Relaxed structures from a DFT study of interstitial H at the P core of the 90° Shockley partial in InP (F-43m)

They can include metastable forms and reference structures, such as a clean host or a free molecule. Learned potentials proposed many of the starting structures, and made any amorphous part.

The defect in the dipole's cell (HIn288P288, charge +1), relaxed in r2SCAN:
577
Lattice="20.4103 -20.5032 0.021 22.9027 20.5032 -0.0398 0 0 16.707" pbc="T T T"
P 16.285 -14.073 0.012
In 18.711 -13.225 0.011
P 11.42 -10.676 0.031
P 18.676 -10.669 0.007
P 21.133 -7.26 0.001
In 30.673 -6.47 0.009
In 8.953 -6.367 0.021
P 37.662 -3.902 0.014
P 8.854 -3.813 0.019
In 3.97 -2.98 0.012
In 1.126 0.43 0.006
In 8.19 0.405 0.036
P 22.073 2.992 -0.015
P 36.885 2.977 -0.011
In 17.378 3.901 -0.009
P 17.442 6.446 0
P 24.6 6.421 -0.009
P 31.888 6.35 0.04
In 34.31 7.245 0.004
In 19.831 7.285 -0.008
In 27.019 7.266 -0.003
P 12.646 9.787 -0.02
P 19.841 9.838 0.001
P 27.055 9.826 -0.005
In 15.038 10.62 0.024
In 22.237 10.693 -0.01
In 29.474 10.684 0.01
P 29.442 13.245 -0.01
P 22.184 13.253 -0.013
In 17.376 14.037 -0.003
In 24.591 14.104 -0.017
P 24.457 16.661 -0.032
In 19.62 17.501 -0.015
P 3.542 -0.442 0.071
In 31.865 3.772 0.098
P 14.997 13.174 0.076
In 33.108 -3.173 0.224
In 14.546 0.595 0.194
P 33.716 -0.676 0.708
P 35.783 -0.706 1.468
In 12.058 0.595 1.464
P 12.754 -3.719 1.93
In 12.673 -6.295 2.033
P 30.006 -0.508 1.996
In 25.385 0.446 1.982
In 40.886 0.494 2.014
P 11.427 3.038 2.014
In 6.759 3.893 2.034
In 13.788 3.941 2.045
In 9.065 7.273 2.028
P 22.855 20.061 2.049
P 17.635 -17.477 2.095
In 20.059 -16.632 2.099
P 19.92 -14.083 2.097
P 27.082 -14.064 2.066
In 15.036 -13.257 2.103
In 22.33 -13.235 2.093
P 15.036 -10.682 2.098
P 22.285 -10.68 2.089
P 29.443 -10.688 2.073
In 31.853 -9.914 2.083
In 10.216 -9.762 2.12
In 17.465 -9.817 2.097
In 24.685 -9.822 2.087
P 31.828 -7.374 2.083
P 17.515 -7.253 2.1
P 24.712 -7.268 2.083
P 10.232 -7.178 2.107
In 19.941 -6.401 2.091
In 27.11 -6.43 2.08
P 27.209 -3.87 2.07
P 5.225 -3.817 2.111
P 20.095 -3.841 2.094
In 36.458 -3.188 2.129
In 29.601 -3.054 2.086
In 22.517 -2.965 2.074
In 7.65 -2.915 2.145
In 15.279 -2.926 2.058
P 15.907 -0.44 2.114
P 22.946 -0.426 2.052
In 4.795 0.431 2.135
In 18.278 0.427 2.103
P 4.394 2.975 2.075
P 18.508 2.984 2.079
P 25.71 2.992 2.056
In 35.539 3.704 2.077
In 28.161 3.823 2.064
In 20.899 3.857 2.078
P 35.517 6.3 2.086
P 21.005 6.415 2.081
P 28.245 6.389 2.078
P 13.842 6.476 2.078
In 30.676 7.238 2.128
In 16.245 7.262 2.088
In 23.404 7.282 2.08
P 16.244 9.811 2.109
P 23.437 9.841 2.081
P 30.708 9.818 2.097
In 18.633 10.666 2.089
In 25.848 10.698 2.081
P 18.582 13.225 2.088
P 25.814 13.259 2.075
In 20.973 14.082 2.077
In 28.231 14.127 2.08
P 20.84 16.645 2.06
In 23.233 17.511 2.054
In 34.206 -6.56 2.209
P 33.041 2.849 2.237
P 7.244 -0.377 2.255
P 34.108 -4.012 2.378
H 35.641 0.142 2.604
In 32.301 0.396 2.618
P 12.322 -0.419 3.854
In 28.813 0.427 4.04
In 11.646 -2.883 4.09
P 26.434 -0.44 4.126
P 39.763 -0.448 4.113
P 14.925 2.973 4.117
P 7.877 3.103 4.144
In 10.269 3.937 4.112
In 24.503 3.859 4.147
In 39.354 3.909 4.148
P 10.258 6.479 4.118
P 24.441 16.648 4.147
P 21.232 -17.515 4.191
In 23.638 -16.658 4.189
P 16.296 -14.059 4.193
P 23.51 -14.105 4.182
In 25.906 -13.252 4.173
In 18.725 -13.221 4.186
P 11.422 -10.681 4.199
P 18.683 -10.669 4.182
P 25.852 -10.7 4.173
In 28.249 -9.878 4.166
In 13.834 -9.762 4.177
In 21.098 -9.821 4.178
P 21.138 -7.265 4.174
P 28.242 -7.334 4.17
P 13.86 -7.181 4.155
In 30.652 -6.603 4.181
In 16.31 -6.361 4.184
In 23.541 -6.4 4.17
In 9.032 -6.236 4.197
P 30.628 -4.076 4.158
P 37.707 -3.882 4.208
P 16.429 -3.799 4.189
P 23.678 -3.844 4.163
P 9.068 -3.632 4.203
In 3.946 -2.991 4.19
In 18.895 -2.962 4.175
In 26.079 -2.987 4.157
P 3.549 -0.447 4.178
P 19.361 -0.431 4.23
In 1.154 0.442 4.152
In 14.718 0.401 4.191
In 21.788 0.44 4.169
P 29.358 2.943 4.174
P 22.088 2.991 4.159
P 36.9 3.031 4.182
In 17.312 3.831 4.158
P 31.883 6.343 4.237
P 17.409 6.392 4.175
P 24.617 6.421 4.16
In 34.309 7.238 4.171
In 12.655 7.285 4.165
In 19.802 7.252 4.168
In 27.034 7.283 4.161
P 12.641 9.827 4.169
P 19.827 9.811 4.172
P 27.081 9.85 4.164
In 15.049 10.614 4.204
In 22.223 10.676 4.169
In 29.503 10.733 4.175
P 22.176 13.236 4.166
P 29.511 13.313 4.162
In 17.392 14.044 4.183
In 24.58 14.091 4.16
In 19.67 17.48 4.162
In 31.849 3.766 4.317
P 15.023 13.161 4.252
In 8.367 0.586 4.384
In 32.91 -3.134 4.48
In 37.544 0.633 4.525
P 32.261 -0.636 5.109
In 10.851 0.587 5.654
P 30.182 -0.632 5.937
In 29.573 -3.124 6.229
P 36.119 -0.522 6.181
In 25.344 0.465 6.238
In 40.945 0.451 6.24
P 11.434 3.036 6.176
P 25.69 3.007 6.246
In 20.889 3.843 6.243
In 13.824 3.855 6.22
In 28.126 3.86 6.235
P 13.837 6.413 6.235
In 9.069 7.273 6.219
In 23.403 7.268 6.247
P 25.804 13.242 6.247
In 28.22 14.104 6.244
In 23.245 17.511 6.244
P 22.93 20.069 6.228
P 17.619 -17.511 6.284
In 20.043 -16.647 6.284
P 19.911 -14.094 6.279
P 27.084 -14.067 6.275
In 15.079 -13.203 6.286
In 22.323 -13.245 6.273
P 22.279 -10.688 6.269
P 29.45 -10.682 6.257
P 15.055 -10.643 6.264
In 31.853 -9.883 6.283
In 10.217 -9.764 6.285
In 17.483 -9.804 6.27
In 24.678 -9.828 6.259
P 24.703 -7.274 6.26
P 31.844 -7.339 6.291
P 10.231 -7.18 6.282
P 17.528 -7.248 6.259
In 27.104 -6.452 6.26
In 19.951 -6.399 6.261
In 12.671 -6.296 6.267
P 27.184 -3.896 6.255
P 5.204 -3.846 6.269
P 20.1 -3.845 6.253
P 12.741 -3.714 6.271
In 36.524 -3.078 6.3
In 22.52 -2.973 6.253
In 7.617 -2.922 6.268
In 15.247 -2.91 6.3
P 6.998 -0.435 6.317
P 22.945 -0.435 6.257
In 4.633 0.425 6.303
In 18.119 0.434 6.304
P 4.385 2.982 6.264
P 18.485 2.979 6.25
In 6.761 3.886 6.26
In 35.643 3.874 6.318
P 21 6.405 6.253
P 28.233 6.417 6.257
P 35.563 6.423 6.266
In 16.23 7.244 6.264
In 30.663 7.266 6.301
P 16.241 9.796 6.288
P 23.434 9.829 6.254
P 30.702 9.838 6.269
In 18.633 10.649 6.261
In 25.845 10.682 6.252
P 18.593 13.207 6.262
In 20.981 14.079 6.259
P 20.852 16.642 6.256
In 34.234 -6.534 6.359
P 15.66 -0.374 6.415
P 33.226 2.961 6.424
P 34.195 -3.982 6.468
In 33.828 0.495 6.815
P 10.576 -0.437 8.03
P 26.63 -0.431 8.247
In 29.107 0.441 8.173
In 37.36 0.394 8.243
In 25.9 -13.201 8.348
P 25.872 -10.652 8.348
In 28.277 -9.824 8.343
P 28.299 -7.268 8.348
P 13.893 -7.224 8.332
In 23.542 -6.398 8.35
P 30.775 -3.871 8.347
P 16.481 -3.839 8.345
P 23.686 -3.836 8.343
In 18.924 -2.982 8.348
In 26.09 -2.96 8.333
In 11.271 -2.903 8.263
P 39.755 -0.452 8.303
P 19.361 -0.449 8.341
In 21.761 0.446 8.324
P 7.934 2.979 8.326
P 22.071 2.994 8.337
P 29.389 2.98 8.3
P 15.004 3.106 8.332
In 10.295 3.89 8.276
In 17.378 3.9 8.344
In 24.486 3.869 8.333
In 39.302 3.862 8.345
P 10.255 6.438 8.3
P 24.599 6.424 8.344
In 12.657 7.242 8.322
In 19.832 7.284 8.344
In 27.018 7.269 8.349
P 12.648 9.786 8.333
P 27.053 9.829 8.348
In 22.239 10.688 8.346
P 22.189 13.247 8.349
P 29.441 13.247 8.342
In 24.595 14.099 8.34
P 24.465 16.656 8.333
In 19.652 17.492 8.345
P 21.229 -17.519 8.374
In 23.628 -16.654 8.371
P 16.285 -14.087 8.372
P 23.516 -14.096 8.362
In 18.708 -13.23 8.369
P 11.417 -10.66 8.381
P 18.675 -10.672 8.362
In 13.843 -9.79 8.359
In 21.092 -9.819 8.357
P 21.134 -7.26 8.355
In 8.952 -6.365 8.373
In 16.333 -6.39 8.352
In 30.697 -6.44 8.368
P 37.707 -3.937 8.372
P 8.852 -3.812 8.373
In 3.976 -2.982 8.371
P 3.563 -0.443 8.437
In 1.155 0.435 8.397
In 8.188 0.405 8.392
P 36.887 2.932 8.366
P 17.443 6.444 8.351
P 31.883 6.367 8.389
In 34.303 7.266 8.358
P 19.841 9.837 8.353
In 15.041 10.618 8.377
In 29.472 10.686 8.36
P 15.006 13.171 8.429
In 17.393 14.013 8.354
In 14.545 0.594 8.547
In 31.857 3.793 8.46
In 33.174 -3.096 8.623
P 33.921 -0.621 9.234
In 12.057 0.594 9.817
P 35.975 -0.64 10.121
P 12.753 -3.716 10.284
P 30.026 -0.5 10.332
In 25.378 0.449 10.334
P 27.084 -14.062 10.421
In 22.324 -13.238 10.448
P 22.285 -10.683 10.442
P 29.446 -10.685 10.426
In 31.856 -9.911 10.435
In 24.684 -9.822 10.44
P 31.839 -7.371 10.436
P 24.715 -7.267 10.435
In 19.94 -6.401 10.444
In 27.113 -6.426 10.431
In 12.672 -6.292 10.387
P 27.216 -3.866 10.418
P 20.092 -3.841 10.447
In 22.514 -2.965 10.426
In 29.609 -3.044 10.428
In 15.279 -2.924 10.412
P 22.941 -0.425 10.404
In 40.86 0.45 10.419
P 4.396 2.975 10.433
P 11.427 3.037 10.366
P 18.508 2.985 10.432
P 25.706 2.995 10.408
In 35.537 3.731 10.441
In 28.157 3.828 10.416
In 6.761 3.894 10.389
In 13.789 3.939 10.398
In 20.899 3.858 10.432
P 35.508 6.323 10.428
P 21.005 6.416 10.436
P 28.242 6.394 10.431
P 13.842 6.473 10.43
In 9.067 7.275 10.381
In 16.246 7.257 10.44
In 23.405 7.281 10.436
P 23.438 9.84 10.439
In 18.636 10.657 10.446
In 25.849 10.697 10.438
P 25.814 13.258 10.434
In 20.974 14.082 10.437
In 28.232 14.125 10.437
P 20.844 16.64 10.431
In 23.233 17.509 10.417
P 22.848 20.056 10.415
P 17.632 -17.506 10.458
In 20.045 -16.642 10.461
P 19.916 -14.091 10.453
In 15.031 -13.258 10.46
P 15.036 -10.683 10.451
In 10.213 -9.755 10.474
In 17.464 -9.819 10.451
P 17.514 -7.254 10.454
P 10.232 -7.173 10.46
P 5.226 -3.819 10.472
In 36.506 -3.153 10.463
In 7.651 -2.917 10.502
P 15.907 -0.439 10.468
In 4.8 0.431 10.504
In 18.278 0.428 10.457
In 30.672 7.249 10.482
P 16.246 9.804 10.46
P 30.706 9.826 10.45
P 18.587 13.212 10.451
In 34.219 -6.558 10.562
P 7.248 -0.378 10.614
P 33.028 2.885 10.589
P 34.16 -4.017 10.737
In 32.321 0.422 10.957
P 12.322 -0.419 12.208
In 37.09 0.438 12.343
In 11.647 -2.883 12.445
P 39.562 -0.436 12.427
In 28.814 0.427 12.372
P 21.231 -17.52 12.546
In 23.634 -16.66 12.544
P 16.278 -14.1 12.539
P 23.507 -14.108 12.536
In 25.903 -13.255 12.526
In 18.701 -13.241 12.538
P 18.676 -10.684 12.534
P 25.849 -10.703 12.526
In 28.246 -9.881 12.518
In 13.834 -9.76 12.529
In 21.09 -9.829 12.53
P 21.134 -7.271 12.526
P 28.238 -7.339 12.52
P 13.86 -7.179 12.507
In 30.649 -6.61 12.529
In 16.31 -6.36 12.537
In 23.538 -6.403 12.52
P 30.624 -4.085 12.497
P 16.429 -3.798 12.543
P 23.675 -3.847 12.512
In 3.941 -2.991 12.549
In 18.895 -2.962 12.529
In 26.076 -2.987 12.501
P 3.538 -0.449 12.538
P 26.434 -0.44 12.472
In 1.135 0.433 12.523
In 14.718 0.401 12.546
In 21.788 0.44 12.524
P 29.351 2.945 12.525
P 14.925 2.973 12.471
P 22.088 2.991 12.514
P 36.852 2.977 12.505
P 7.879 3.101 12.498
In 17.313 3.831 12.513
In 39.294 3.848 12.492
In 10.27 3.934 12.465
In 24.503 3.859 12.503
P 17.409 6.391 12.529
P 24.618 6.421 12.516
P 10.257 6.476 12.471
In 34.306 7.247 12.52
In 12.654 7.28 12.518
In 19.802 7.252 12.524
In 27.035 7.281 12.518
P 12.64 9.821 12.521
P 19.826 9.81 12.532
P 27.082 9.849 12.52
In 22.222 10.678 12.527
In 29.503 10.732 12.533
P 22.173 13.237 12.527
P 29.512 13.312 12.519
In 17.389 14.038 12.542
In 24.578 14.092 12.519
P 24.437 16.648 12.512
In 19.635 17.526 12.5
P 11.421 -10.674 12.552
In 9.033 -6.237 12.554
P 37.699 -3.905 12.564
P 9.069 -3.633 12.559
P 19.361 -0.431 12.585
P 31.877 6.358 12.591
In 15.049 10.6 12.555
P 15.025 13.141 12.602
In 8.37 0.585 12.741
In 31.835 3.784 12.663
In 32.91 -3.149 12.805
P 32.223 -0.658 13.401
In 10.854 0.587 14.01
P 30.165 -0.643 14.274
P 36.097 -0.496 14.468
In 40.812 0.434 14.524
P 11.435 3.037 14.53
P 17.602 -17.516 14.624
In 20.025 -16.657 14.628
P 19.903 -14.102 14.628
P 27.082 -14.07 14.628
In 22.314 -13.25 14.624
In 15.074 -13.21 14.623
P 22.273 -10.693 14.621
P 29.445 -10.689 14.609
P 15.053 -10.649 14.613
In 31.849 -9.892 14.634
In 10.219 -9.768 14.643
In 17.48 -9.808 14.619
In 24.672 -9.833 14.61
P 31.834 -7.351 14.641
P 17.528 -7.251 14.611
P 24.696 -7.279 14.611
P 10.233 -7.183 14.638
In 27.096 -6.458 14.609
In 19.951 -6.401 14.613
In 12.672 -6.298 14.621
P 27.17 -3.903 14.6
P 5.205 -3.847 14.624
P 20.101 -3.846 14.605
P 12.742 -3.715 14.626
In 29.559 -3.136 14.561
In 22.522 -2.975 14.605
In 36.486 -3.05 14.623
In 7.617 -2.923 14.623
P 22.949 -0.437 14.61
In 25.351 0.461 14.589
P 4.386 2.98 14.616
P 18.485 2.979 14.606
P 25.691 3.004 14.602
In 20.889 3.842 14.599
In 6.761 3.884 14.613
In 13.825 3.855 14.575
In 28.127 3.856 14.589
In 35.626 3.862 14.619
P 13.836 6.412 14.589
P 21 6.404 14.609
P 28.235 6.414 14.614
P 35.558 6.415 14.611
In 16.23 7.243 14.619
In 9.067 7.268 14.572
In 23.403 7.267 14.602
P 16.24 9.794 14.645
P 23.435 9.828 14.61
P 30.704 9.836 14.628
In 18.63 10.652 14.62
In 25.846 10.681 14.608
P 18.585 13.21 14.626
P 25.805 13.241 14.602
In 20.967 14.097 14.609
In 28.22 14.103 14.599
P 20.822 16.661 14.599
In 23.218 17.523 14.594
P 22.84 20.073 14.565
In 34.227 -6.556 14.699
In 15.248 -2.91 14.654
P 6.997 -0.436 14.671
In 4.632 0.423 14.656
In 18.12 0.434 14.659
In 30.665 7.265 14.661
P 34.178 -4.012 14.798
P 15.66 -0.374 14.77
P 33.211 2.953 14.756
In 33.788 0.471 15.052
P 10.578 -0.438 16.384
In 29.114 0.431 16.523
In 37.347 0.479 16.453
In 11.272 -2.904 16.616
P 26.635 -0.436 16.601
In 10.296 3.89 16.629
P 21.223 -17.521 16.716
In 23.624 -16.658 16.719
P 23.511 -14.101 16.712
In 25.895 -13.208 16.7
P 25.864 -10.661 16.701
In 13.843 -9.796 16.71
In 21.092 -9.818 16.71
In 28.267 -9.838 16.695
P 28.277 -7.285 16.701
P 13.893 -7.229 16.685
In 16.333 -6.392 16.704
In 23.541 -6.399 16.703
P 30.715 -3.908 16.694
P 16.483 -3.84 16.698
P 23.687 -3.837 16.697
In 18.927 -2.983 16.701
In 26.092 -2.964 16.686
P 19.364 -0.45 16.695
P 39.705 -0.44 16.663
In 21.765 0.444 16.678
P 7.935 2.979 16.679
P 29.393 2.97 16.656
P 15.004 3.107 16.687
In 24.487 3.866 16.688
In 39.312 3.882 16.679
P 10.255 6.438 16.653
In 12.656 7.243 16.676
